Relaxed structures from a DFT study of iPrOH adsorbed on TiN(111), with a full layer of O in the places of the next N

They can include metastable forms and reference structures, such as a clean host or a free molecule. Learned potentials proposed many of the starting structures, and made any amorphous part.

A slab (C3H8N36O25Ti48), relaxed in r2SCAN+rVV10 with the first 48 atoms held:
120
Lattice="10.3475 0 0 -5.1737 8.9612 0 0 0 30" pbc="T T F"
O 1.725 0 5
O 6.898 0 5
O -0.862 1.494 5
O 4.311 1.494 5
O 1.725 2.987 5
O 6.898 2.987 5
O -0.862 4.481 5
O 4.311 4.481 5
O -3.449 5.974 5
O 1.725 5.974 5
O -0.862 7.468 5
O 4.311 7.468 5
Ti 3.449 0 5.95
Ti 8.623 0 5.95
Ti 0.862 1.494 5.95
Ti 6.036 1.494 5.95
Ti -1.725 2.987 5.95
Ti 3.449 2.987 5.95
Ti 0.862 4.481 5.95
Ti 6.036 4.481 5.95
Ti -1.725 5.974 5.95
Ti 3.449 5.974 5.95
Ti -4.311 7.468 5.95
Ti 0.862 7.468 5.95
N 0 0 7.17
N 5.174 0 7.17
N 2.587 1.494 7.17
N 7.761 1.494 7.17
N 0 2.987 7.17
N 5.174 2.987 7.17
N -2.587 4.481 7.17
N 2.587 4.481 7.17
N 0 5.974 7.17
N 5.174 5.974 7.17
N -2.587 7.468 7.17
N 2.587 7.468 7.17
Ti 1.725 0 8.389
Ti 6.898 0 8.389
Ti -0.862 1.494 8.389
Ti 4.311 1.494 8.389
Ti 1.725 2.987 8.389
Ti 6.898 2.987 8.389
Ti -0.862 4.481 8.389
Ti 4.311 4.481 8.389
Ti -3.449 5.974 8.389
Ti 1.725 5.974 8.389
Ti -0.862 7.468 8.389
Ti 4.311 7.468 8.389
N 8.629 0.001 9.613
N 0.862 1.487 9.615
N 6.037 1.497 9.617
N -1.718 2.978 9.595
N 3.457 2.999 9.595
N 0.864 4.483 9.617
N 6.035 4.488 9.616
N -1.727 5.979 9.614
N 3.456 5.977 9.615
N -4.31 7.468 9.606
N 0.85 7.468 9.594
N -1.73 8.957 9.616
Ti 2.609 1.531 10.786
Ti 7.783 1.498 10.829
Ti -0.011 2.971 10.822
Ti 5.163 3.01 10.829
Ti -2.566 4.448 10.791
Ti 2.613 4.482 10.828
Ti -0.007 5.995 10.831
Ti 2.548 7.468 10.786
Ti -0.007 8.944 10.822
Ti 5.2 6.02 10.883
Ti -2.635 7.47 10.876
Ti -5.146 8.92 10.871
N 1.746 0.035 12.027
N -3.428 5.943 12.033
N 4.271 7.469 12.026
N -0.866 1.504 12.051
N 4.311 1.508 12.054
N 1.738 2.993 12.053
N 6.909 2.985 12.059
N -0.861 4.47 12.059
N 4.309 4.477 12.061
N 1.717 5.981 12.057
N -0.852 7.469 12.054
N 1.713 8.957 12.055
Ti 3.425 0.015 13.201
Ti 0.888 1.476 13.198
Ti 6.059 4.51 13.212
Ti -1.75 5.973 13.207
Ti 3.459 6.008 13.208
Ti 3.46 8.938 13.193
Ti 6.049 1.503 13.321
Ti 0.861 4.494 13.32
Ti -1.72 3.005 13.37
Ti 3.451 2.993 13.379
Ti 0.872 7.482 13.367
O 5.184 0.002 14.23
O 2.588 1.496 14.248
O 7.76 1.501 14.231
O -0.003 2.991 14.232
O 5.165 2.972 14.233
O -2.583 4.477 14.246
O 2.578 4.466 14.234
O 0.013 5.976 14.229
O 2.583 7.472 14.245
O 10.318 0.042 14.356
O 5.149 5.94 14.391
O -2.525 7.472 14.376
Ti -4.303 7.475 14.692
H 3.661 8.071 16.372
H -0.072 1.213 16.54
O -4.009 7.724 16.704
H -3.113 8.053 16.863
C 4.031 7.751 17.348
H 4.064 6.661 17.376
C 0.268 0.891 17.524
H 1.281 1.267 17.685
C 5.38 8.349 17.656
H 3.312 8.092 18.094
H -0.38 1.342 18.278
H -4.618 8.022 18.639

A slab (C3H8N36O25Ti48), relaxed in r2SCAN+rVV10 with the first 48 atoms held:
120
Lattice="10.3475 0 0 -5.1737 8.9612 0 0 0 30" pbc="T T F"
O 1.725 0 5
O 6.898 0 5
O -0.862 1.494 5
O 4.311 1.494 5
O 1.725 2.987 5
O 6.898 2.987 5
O -0.862 4.481 5
O 4.311 4.481 5
O -3.449 5.974 5
O 1.725 5.974 5
O -0.862 7.468 5
O 4.311 7.468 5
Ti 3.449 0 5.95
Ti 8.623 0 5.95
Ti 0.862 1.494 5.95
Ti 6.036 1.494 5.95
Ti -1.725 2.987 5.95
Ti 3.449 2.987 5.95
Ti 0.862 4.481 5.95
Ti 6.036 4.481 5.95
Ti -1.725 5.974 5.95
Ti 3.449 5.974 5.95
Ti -4.311 7.468 5.95
Ti 0.862 7.468 5.95
N 0 0 7.17
N 5.174 0 7.17
N 2.587 1.494 7.17
N 7.761 1.494 7.17
N 0 2.987 7.17
N 5.174 2.987 7.17
N -2.587 4.481 7.17
N 2.587 4.481 7.17
N 0 5.974 7.17
N 5.174 5.974 7.17
N -2.587 7.468 7.17
N 2.587 7.468 7.17
Ti 1.725 0 8.389
Ti 6.898 0 8.389
Ti -0.862 1.494 8.389
Ti 4.311 1.494 8.389
Ti 1.725 2.987 8.389
Ti 6.898 2.987 8.389
Ti -0.862 4.481 8.389
Ti 4.311 4.481 8.389
Ti -3.449 5.974 8.389
Ti 1.725 5.974 8.389
Ti -0.862 7.468 8.389
Ti 4.311 7.468 8.389
N 8.629 0 9.614
N 0.862 1.488 9.615
N 6.037 1.495 9.617
N -1.719 2.978 9.595
N 3.457 2.999 9.594
N 0.863 4.484 9.617
N 6.036 4.488 9.615
N -1.727 5.98 9.615
N 3.456 5.977 9.614
N -4.31 7.468 9.606
N 0.85 7.468 9.595
N -1.729 8.957 9.616
Ti 2.61 1.53 10.784
Ti 7.783 1.497 10.831
Ti -0.011 2.971 10.82
Ti 5.163 3.009 10.825
Ti -2.566 4.448 10.791
Ti 2.61 4.481 10.824
Ti -0.009 5.996 10.835
Ti 2.547 7.469 10.787
Ti -0.009 8.942 10.826
Ti 5.201 6.02 10.882
Ti -2.635 7.471 10.877
Ti -5.147 8.92 10.871
N 1.748 0.036 12.027
N 1.737 2.995 12.05
N -3.427 5.943 12.033
N 4.273 7.47 12.026
N -0.866 1.504 12.051
N 4.311 1.506 12.054
N 6.91 2.983 12.057
N -0.862 4.471 12.061
N 4.309 4.475 12.055
N 1.716 5.982 12.056
N -0.854 7.47 12.06
N 1.715 8.956 12.058
Ti 3.424 0.014 13.209
Ti 0.889 1.481 13.191
Ti 6.062 4.505 13.205
Ti -1.754 5.979 13.215
Ti 3.457 6.008 13.2
Ti 3.464 8.937 13.199
Ti 6.053 1.503 13.321
Ti 0.862 4.497 13.321
Ti -1.715 3.008 13.37
Ti 3.454 2.994 13.373
Ti 0.874 7.485 13.373
O 5.185 0.004 14.231
O 2.587 1.503 14.241
O 7.762 1.502 14.232
O 0 2.992 14.231
O 5.165 2.974 14.232
O 2.58 4.466 14.233
O 7.761 4.476 14.246
O 0.015 5.976 14.23
O 2.589 7.468 14.251
O -0.017 0.048 14.355
O 5.144 5.928 14.374
O -2.539 7.475 14.394
Ti 6.031 7.468 14.694
H 1.518 0.874 16.366
H 9.325 0.673 16.531
O 5.658 7.34 16.705
H 4.922 6.732 16.861
C 1.61 0.395 17.344
H -2.635 8.784 17.373
C 9.432 0.22 17.517
C -4.755 8.487 17.653
H 3.427 8.491 17.679
H 1.673 1.19 18.088
H 9.363 1.009 18.268
H 5.7 8.024 18.637

A slab (C3H8N36O25Ti48), relaxed in r2SCAN+rVV10 with the first 48 atoms held:
120
Lattice="10.3475 0 0 -5.1737 8.9612 0 0 0 30" pbc="T T F"
O 1.725 0 5
O 6.898 0 5
O -0.862 1.494 5
O 4.311 1.494 5
O 1.725 2.987 5
O 6.898 2.987 5
O -0.862 4.481 5
O 4.311 4.481 5
O -3.449 5.974 5
O 1.725 5.974 5
O -0.862 7.468 5
O 4.311 7.468 5
Ti 3.449 0 5.95
Ti 8.623 0 5.95
Ti 0.862 1.494 5.95
Ti 6.036 1.494 5.95
Ti -1.725 2.987 5.95
Ti 3.449 2.987 5.95
Ti 0.862 4.481 5.95
Ti 6.036 4.481 5.95
Ti -1.725 5.974 5.95
Ti 3.449 5.974 5.95
Ti -4.311 7.468 5.95
Ti 0.862 7.468 5.95
N 0 0 7.17
N 5.174 0 7.17
N 2.587 1.494 7.17
N 7.761 1.494 7.17
N 0 2.987 7.17
N 5.174 2.987 7.17
N -2.587 4.481 7.17
N 2.587 4.481 7.17
N 0 5.974 7.17
N 5.174 5.974 7.17
N -2.587 7.468 7.17
N 2.587 7.468 7.17
Ti 1.725 0 8.389
Ti 6.898 0 8.389
Ti -0.862 1.494 8.389
Ti 4.311 1.494 8.389
Ti 1.725 2.987 8.389
Ti 6.898 2.987 8.389
Ti -0.862 4.481 8.389
Ti 4.311 4.481 8.389
Ti -3.449 5.974 8.389
Ti 1.725 5.974 8.389
Ti -0.862 7.468 8.389
Ti 4.311 7.468 8.389
N 3.445 -0.001 9.615
N 8.627 0.001 9.614
N 0.864 1.49 9.615
N 6.037 1.497 9.609
N -1.722 2.985 9.595
N 3.453 2.994 9.593
N 0.863 4.482 9.609
N 6.037 4.488 9.616
N -1.727 5.978 9.616
N 3.455 5.977 9.615
N -4.31 7.469 9.607
N 0.857 7.468 9.593
Ti 2.604 1.522 10.802
Ti 7.774 1.509 10.824
Ti -0.016 2.986 10.82
Ti 5.158 2.998 10.822
Ti -2.571 4.46 10.807
Ti 2.603 4.471 10.819
Ti 0.006 5.992 10.825
Ti 2.559 7.47 10.799
Ti -5.153 8.932 10.849
Ti 0.008 8.947 10.816
Ti 5.195 6.012 10.859
Ti -2.622 7.472 10.853
N -0.867 1.507 12.044
N 4.312 1.511 12.047
N 1.74 2.992 12.048
N 4.307 4.472 12.05
N 1.715 5.983 12.048
N -0.847 7.47 12.045
N 1.715 8.956 12.049
N 6.911 2.987 12.052
N -0.862 4.47 12.052
N -3.458 5.996 12.091
N 4.324 7.47 12.073
N -3.455 8.948 12.081
Ti 3.465 0.032 13.215
Ti 8.607 0.001 13.211
Ti 0.884 1.513 13.216
Ti 6.054 4.472 13.227
Ti -1.708 5.958 13.224
Ti 3.43 5.985 13.215
Ti 6.049 1.504 13.286
Ti 0.862 4.491 13.285
Ti -1.715 2.997 13.361
Ti 3.454 3 13.368
Ti 0.868 7.482 13.359
Ti -4.293 7.463 13.942
O 5.187 0.001 14.227
O 2.591 1.498 14.231
O 7.762 1.504 14.228
O -0.004 2.989 14.23
O 5.164 2.976 14.231
O -2.583 4.476 14.23
O 2.582 4.468 14.23
O 0.018 5.98 14.229
O 2.584 7.469 14.231
O 10.31 0.059 14.263
O 5.124 5.919 14.276
O -2.486 7.48 14.279
O -4.195 7.431 16.099
H 4.139 7.617 16.28
H -3.414 7.899 16.421
H -0.031 0.887 16.671
C 4.995 7.713 16.952
C -0.087 0.163 17.484
H 4.917 5.656 17.571
C 4.932 6.647 18.023
H 0.793 0.275 18.127
H 9.38 0.391 18.087
H 4.026 6.772 18.619
H 5.795 6.717 18.69

A slab (C3H8N36O25Ti48), relaxed in r2SCAN+rVV10 with the first 48 atoms held:
120
Lattice="10.3475 0 0 -5.1737 8.9612 0 0 0 30" pbc="T T F"
O 1.725 0 5
O 6.898 0 5
O -0.862 1.494 5
O 4.311 1.494 5
O 1.725 2.987 5
O 6.898 2.987 5
O -0.862 4.481 5
O 4.311 4.481 5
O -3.449 5.974 5
O 1.725 5.974 5
O -0.862 7.468 5
O 4.311 7.468 5
Ti 3.449 0 5.95
Ti 8.623 0 5.95
Ti 0.862 1.494 5.95
Ti 6.036 1.494 5.95
Ti -1.725 2.987 5.95
Ti 3.449 2.987 5.95
Ti 0.862 4.481 5.95
Ti 6.036 4.481 5.95
Ti -1.725 5.974 5.95
Ti 3.449 5.974 5.95
Ti -4.311 7.468 5.95
Ti 0.862 7.468 5.95
N 0 0 7.17
N 5.174 0 7.17
N 2.587 1.494 7.17
N 7.761 1.494 7.17
N 0 2.987 7.17
N 5.174 2.987 7.17
N -2.587 4.481 7.17
N 2.587 4.481 7.17
N 0 5.974 7.17
N 5.174 5.974 7.17
N -2.587 7.468 7.17
N 2.587 7.468 7.17
Ti 1.725 0 8.389
Ti 6.898 0 8.389
Ti -0.862 1.494 8.389
Ti 4.311 1.494 8.389
Ti 1.725 2.987 8.389
Ti 6.898 2.987 8.389
Ti -0.862 4.481 8.389
Ti 4.311 4.481 8.389
Ti -3.449 5.974 8.389
Ti 1.725 5.974 8.389
Ti -0.862 7.468 8.389
Ti 4.311 7.468 8.389
N 8.624 0.002 9.609
N 0.864 1.491 9.595
N 6.04 1.5 9.592
N -1.724 2.994 9.616
N 3.45 2.989 9.609
N 0.86 4.484 9.616
N 6.042 4.484 9.615
N -1.723 5.975 9.607
N 3.444 5.974 9.594
N -4.308 7.468 9.615
N 0.859 7.466 9.615
N -1.724 8.958 9.615
Ti 0.013 0.014 10.826
Ti 5.191 0.029 10.799
Ti 2.57 1.493 10.818
Ti 7.745 1.503 10.819
Ti 0.015 2.966 10.807
Ti 5.189 2.978 10.817
Ti 2.592 4.499 10.827
Ti 5.146 5.976 10.802
Ti -2.566 7.439 10.849
Ti 2.595 7.453 10.818
Ti -2.566 4.518 10.859
Ti -0.036 5.978 10.852
N 1.719 0.013 12.045
N 6.898 0.016 12.046
N 4.326 1.5 12.046
N 6.893 2.977 12.047
N 4.301 4.489 12.048
N 1.739 5.976 12.047
N -0.85 1.49 12.051
N 1.722 2.977 12.054
N -0.873 4.502 12.092
N -3.431 5.975 12.08
N -0.866 7.459 12.074
N 4.303 7.46 12.051
Ti 3.469 0.019 13.212
Ti -1.707 2.972 13.223
Ti 0.874 4.468 13.228
Ti 6.012 4.488 13.213
Ti 0.874 7.497 13.216
Ti 6.021 7.467 13.217
Ti 8.637 0.008 13.286
Ti 3.448 2.999 13.285
Ti 0.873 1.504 13.361
Ti 6.042 1.505 13.365
Ti 3.455 5.99 13.361
Ti -1.72 5.96 13.937
O 0.002 0.01 14.23
O 5.177 0.008 14.229
O 2.584 1.496 14.228
O 7.749 1.48 14.23
O 0.001 2.981 14.23
O 5.167 2.972 14.229
O 2.601 4.486 14.23
O 5.173 5.972 14.233
O 2.597 7.468 14.228
O 7.705 4.404 14.278
O 0.081 5.992 14.274
O -2.614 7.53 14.264
O -1.728 5.857 16.094
H -0.849 7.683 16.247
H -2.538 5.449 16.424
H -3.265 7.964 16.71
C -1.348 6.997 16.934
H 0.48 6.017 17.494
C -2.591 7.643 17.504
C -0.367 6.505 17.974
H -2.316 8.517 18.095
H -3.117 6.947 18.165
H 0.002 7.347 18.563
H -0.846 5.794 18.653

A slab (C3H8N36O25Ti48), relaxed in rev-vdW-DF2 with the first 48 atoms held:
120
Lattice="10.362 0 0 -5.181 8.9737 0 0 0 30.042" pbc="T T F"
O 1.727 0 5.007
O 6.908 0 5.007
O -0.863 1.496 5.007
O 4.317 1.496 5.007
O 1.727 2.991 5.007
O 6.908 2.991 5.007
O -0.863 4.487 5.007
O 4.317 4.487 5.007
O -3.454 5.982 5.007
O 1.727 5.982 5.007
O -0.863 7.479 5.007
O 4.317 7.479 5.007
Ti 3.454 0 5.958
Ti 8.635 0 5.958
Ti 0.863 1.496 5.958
Ti 6.045 1.496 5.958
Ti -1.727 2.991 5.958
Ti 3.454 2.991 5.958
Ti 0.863 4.487 5.958
Ti 6.045 4.487 5.958
Ti -1.727 5.982 5.958
Ti 3.454 5.982 5.958
Ti -4.317 7.479 5.958
Ti 0.863 7.479 5.958
N 0 0 7.18
N 5.181 0 7.18
N 2.591 1.496 7.18
N 7.772 1.496 7.18
N 0 2.991 7.18
N 5.181 2.991 7.18
N -2.591 4.487 7.18
N 2.591 4.487 7.18
N 0 5.982 7.18
N 5.181 5.982 7.18
N -2.591 7.479 7.18
N 2.591 7.479 7.18
Ti 1.727 0 8.401
Ti 6.908 0 8.401
Ti -0.863 1.496 8.401
Ti 4.317 1.496 8.401
Ti 1.727 2.991 8.401
Ti 6.908 2.991 8.401
Ti -0.863 4.487 8.401
Ti 4.317 4.487 8.401
Ti -3.454 5.982 8.401
Ti 1.727 5.982 8.401
Ti -0.863 7.479 8.401
Ti 4.317 7.479 8.401
N 8.641 0.001 9.626
N 0.863 1.49 9.628
N 6.045 1.499 9.629
N -1.72 2.982 9.608
N 3.462 3.004 9.608
N 0.865 4.489 9.63
N 6.044 4.494 9.629
N -1.73 5.988 9.627
N 3.461 5.985 9.628
N -4.316 7.478 9.62
N 0.851 7.479 9.608
N -1.732 8.97 9.628
Ti 2.612 1.531 10.802
Ti 7.792 1.5 10.843
Ti -0.009 2.978 10.838
Ti 5.172 3.012 10.844
Ti -2.57 4.456 10.807
Ti 2.614 4.489 10.843
Ti -0.006 6.002 10.846
Ti 2.553 7.479 10.802
Ti -0.006 8.959 10.838
Ti 5.206 6.026 10.894
Ti -2.635 7.481 10.888
Ti -5.155 8.936 10.883
N 1.747 0.032 12.043
N -3.434 5.954 12.049
N 4.281 7.479 12.042
N -0.867 1.505 12.066
N 4.317 1.509 12.069
N 1.739 2.997 12.069
N 6.918 2.989 12.073
N -0.862 4.477 12.073
N 4.316 4.484 12.075
N 1.72 5.989 12.072
N -0.854 7.479 12.069
N 1.716 8.971 12.069
Ti 3.429 0.018 13.219
Ti 0.892 1.479 13.215
Ti 6.07 4.516 13.229
Ti -1.753 5.978 13.225
Ti 3.462 6.018 13.225
Ti 3.463 8.948 13.21
Ti 6.056 1.504 13.34
Ti 0.862 4.499 13.34
Ti -1.722 3.005 13.383
Ti 3.457 2.999 13.392
Ti 0.87 7.491 13.379
O 5.19 0.002 14.257
O 2.591 1.498 14.273
O 7.772 1.501 14.258
O -0.003 2.993 14.259
O 5.174 2.978 14.26
O -2.588 4.484 14.271
O 2.583 4.475 14.261
O 0.012 5.985 14.257
O 2.589 7.482 14.27
O 10.334 0.038 14.382
O 5.156 5.949 14.418
O -2.533 7.483 14.405
Ti -4.309 7.485 14.749
H 3.618 8.026 16.429
H -0.15 1.205 16.586
O -4.041 7.733 16.779
H -3.141 8.071 16.954
C 3.998 7.728 17.418
H 4.05 6.631 17.464
C 0.197 0.89 17.58
H 1.211 1.288 17.741
C 5.34 8.356 17.722
H 3.267 8.07 18.164
H -0.464 1.339 18.336
H 5.694 8.042 18.718

A slab (C3H8N36O25Ti48), relaxed in vdW-DF2 with the first 48 atoms held:
120
Lattice="10.6041 0 0 -5.3021 9.1834 0 0 0 30.744" pbc="T T F"
O 1.768 0 5.124
O 7.069 0 5.124
O -0.883 1.531 5.124
O 4.418 1.531 5.124
O 1.768 3.061 5.124
O 7.069 3.061 5.124
O -0.883 4.592 5.124
O 4.418 4.592 5.124
O -3.535 6.122 5.124
O 1.768 6.122 5.124
O -0.883 7.653 5.124
O 4.418 7.653 5.124
Ti 3.534 0 6.098
Ti 8.837 0 6.098
Ti 0.883 1.531 6.098
Ti 6.186 1.531 6.098
Ti -1.768 3.061 6.098
Ti 3.534 3.061 6.098
Ti 0.883 4.592 6.098
Ti 6.186 4.592 6.098
Ti -1.768 6.122 6.098
Ti 3.534 6.122 6.098
Ti -4.418 7.653 6.098
Ti 0.883 7.653 6.098
N 0 0 7.348
N 5.302 0 7.348
N 2.651 1.531 7.348
N 7.953 1.531 7.348
N 0 3.061 7.348
N 5.302 3.061 7.348
N -2.651 4.592 7.348
N 2.651 4.592 7.348
N 0 6.122 7.348
N 5.302 6.122 7.348
N -2.651 7.653 7.348
N 2.651 7.653 7.348
Ti 1.768 0 8.597
Ti 7.069 0 8.597
Ti -0.883 1.531 8.597
Ti 4.418 1.531 8.597
Ti 1.768 3.061 8.597
Ti 7.069 3.061 8.597
Ti -0.883 4.592 8.597
Ti 4.418 4.592 8.597
Ti -3.535 6.122 8.597
Ti 1.768 6.122 8.597
Ti -0.883 7.653 8.597
Ti 4.418 7.653 8.597
N 8.84 0.001 9.85
N -1.761 3.052 9.825
N 3.543 3.074 9.826
N -4.417 7.652 9.837
N 0.871 7.654 9.825
N 0.883 1.528 9.852
N 6.186 1.533 9.857
N 0.885 4.594 9.858
N 6.186 4.596 9.853
N -1.769 6.125 9.852
N 3.538 6.123 9.852
N -1.769 9.181 9.853
Ti 7.985 1.544 11.097
Ti 2.682 1.582 11.058
Ti -0.023 3.042 11.092
Ti 5.279 3.086 11.1
Ti -2.623 4.545 11.062
Ti 2.684 4.582 11.099
Ti -0.004 6.156 11.101
Ti 2.596 7.651 11.057
Ti -5.265 9.126 11.146
Ti -0.004 9.154 11.094
Ti 5.338 6.185 11.157
Ti -2.718 7.655 11.153
N 1.798 0.051 12.302
N -0.886 1.539 12.346
N 1.783 3.065 12.349
N -3.506 6.076 12.309
N 4.361 7.653 12.301
N 4.414 1.546 12.35
N 7.083 3.061 12.354
N -0.887 4.579 12.356
N 4.417 4.59 12.358
N 1.76 6.134 12.353
N -0.876 7.654 12.353
N 1.757 9.174 12.351
Ti 3.5 0.006 13.513
Ti 0.907 1.501 13.504
Ti 6.204 4.636 13.525
Ti -1.803 6.13 13.519
Ti 3.558 6.16 13.521
Ti 3.556 9.156 13.5
Ti 6.197 1.54 13.615
Ti 0.882 4.603 13.615
Ti -1.766 3.079 13.785
Ti 3.534 3.062 13.794
Ti 0.894 7.665 13.784
O 2.653 1.539 14.592
O 7.96 1.548 14.573
O 5.285 3.048 14.575
O -0.015 3.063 14.575
O -2.645 4.585 14.591
O 2.648 4.572 14.576
O 0.018 6.135 14.573
O 2.644 7.659 14.591
O 0.016 9.176 14.574
O 10.6 0 14.691
O 5.299 6.126 14.736
O -2.643 7.657 14.725
Ti -4.414 7.663 15.197
H 3.686 8.437 16.836
H -0.038 1.337 16.895
O -4.226 7.971 17.269
H -3.314 8.216 17.507
C 0.257 1.066 17.908
C 4.008 8.198 17.852
H 3.977 7.116 17.991
H 1.29 1.386 18.07
C 5.392 8.754 18.158
H 3.291 8.654 18.537
H -0.378 1.612 18.611
H 5.703 8.481 19.168
